Relaxed crystal structures

BiCuO2 (P21/m), relaxed in optB86b-vdW:
{"group": "P2_1/m", "cell": {"a": 6.093, "b": 3.606, "c": 6.632, "beta": 116.96}, "sites": [["Bi", "2e", 0.0796, 0.25, 0.2705], ["Cu", "2e", 0.4691, 0.25, 0.8342], ["O", "2e", 0.1316, 0.25, 0.695], ["O", "2e", 0.7987, 0.25, 0.9149]]}

BiAlO3 (R3c), relaxed in optB86b-vdW:
{"group": "R3c", "cell": {"a": 5.387, "c": 13.302}, "sites": [["Bi", "6a", 0, 0, 0], ["Al", "6a", 0, 0, 0.2285], ["O", "18b", 0.5503, 0.0102, 0.968]]}

BiB3O6 (C2), relaxed in optB86b-vdW:
{"group": "C2", "cell": {"a": 7.265, "b": 4.836, "c": 6.529, "beta": 104.58}, "sites": [["Bi", "2b", 0, 0.3, 0.5], ["B", "2a", 0, -0.0195, 0], ["B", "4c", 0.2515, 0.3345, 0.1949], ["O", "4c", 0.0912, 0.1658, 0.1825], ["O", "4c", 0.3574, 0.3043, 0.0531], ["O", "4c", 0.2907, 0.4901, 0.377]]}

BiGaO3 (Cm), relaxed in optB86b-vdW:
{"group": "Cm", "cell": {"a": 5.255, "b": 5.236, "c": 4.781, "beta": 87.79}, "sites": [["Bi", "2a", 0, 0, 0], ["Ga", "2a", 0.5358, 0, 0.5581], ["O", "2a", 0.5575, 0, 0.1735], ["O", "4b", 0.2864, 0.2517, 0.7011]]}

Bi2O3 (Cm), relaxed in optB86b-vdW:
{"group": "Cm", "cell": {"a": 5.643, "b": 11.591, "c": 3.587, "beta": 128.95}, "sites": [["Bi", "4b", 0, 0.3553, 0], ["O", "2a", 0.4169, 0, 0.4479], ["O", "4b", 0.0343, 0.2216, 0.5542]]}

Bi2O3 (Cmc21), relaxed in optB86b-vdW:
{"group": "Cmc2_1", "cell": {"a": 11.662, "b": 5.646, "c": 5.612}, "sites": [["Bi", "8b", 0.3627, 0.197, 0], ["O", "4a", 0, 0.5719, 0.705], ["O", "8b", 0.2561, 0.9727, 0.7857]]}

BiAlO3 (Cm), relaxed in optB86b-vdW:
{"group": "Cm", "cell": {"a": 5.172, "b": 5.162, "c": 4.467, "beta": 88.64}, "sites": [["Bi", "2a", 0, 0, 0], ["Al", "2a", 0.5259, 0, 0.5588], ["O", "2a", 0.541, 0, 0.1581], ["O", "4b", 0.278, 0.2514, 0.6677]]}

BiBO3 (R3m), relaxed in optB86b-vdW:
{"group": "R3m", "cell": {"a": 5.154, "c": 7.89}, "sites": [["Bi", "3a", 0, 0, 0], ["B", "3a", 0, 0, 0.5156], ["O", "9b", 0.179, 0.821, 0.197]]}

BiBO3 (R-3c), relaxed in optB86b-vdW:
{"group": "R-3c", "cell": {"a": 5.15, "c": 17.155}, "sites": [["Bi", "6b", 0, 0, 0], ["B", "6a", 0, 0, 0.25], ["O", "18e", 0.2694, 0, 0.25]]}

LiBiO2 (P4mm), relaxed in optB86b-vdW:
{"group": "P4mm", "cell": {"a": 3.949, "c": 3.608}, "sites": [["Bi", "1a", 0, 0, 0], ["Li", "1b", 0.5, 0.5, 0.6273], ["O", "2c", 0.5, 0, 0.7062]]}

Bi2ZnO4 (Cmmm), relaxed in optB86b-vdW:
{"group": "Cmmm", "cell": {"a": 7.174, "b": 9.06, "c": 3.364}, "sites": [["Bi", "4e", 0.25, 0.25, 0], ["Zn", "2c", 0.5, 0, 0.5], ["O", "4g", 0.307, 0, 0], ["O", "4j", 0, 0.259, 0.5]]}
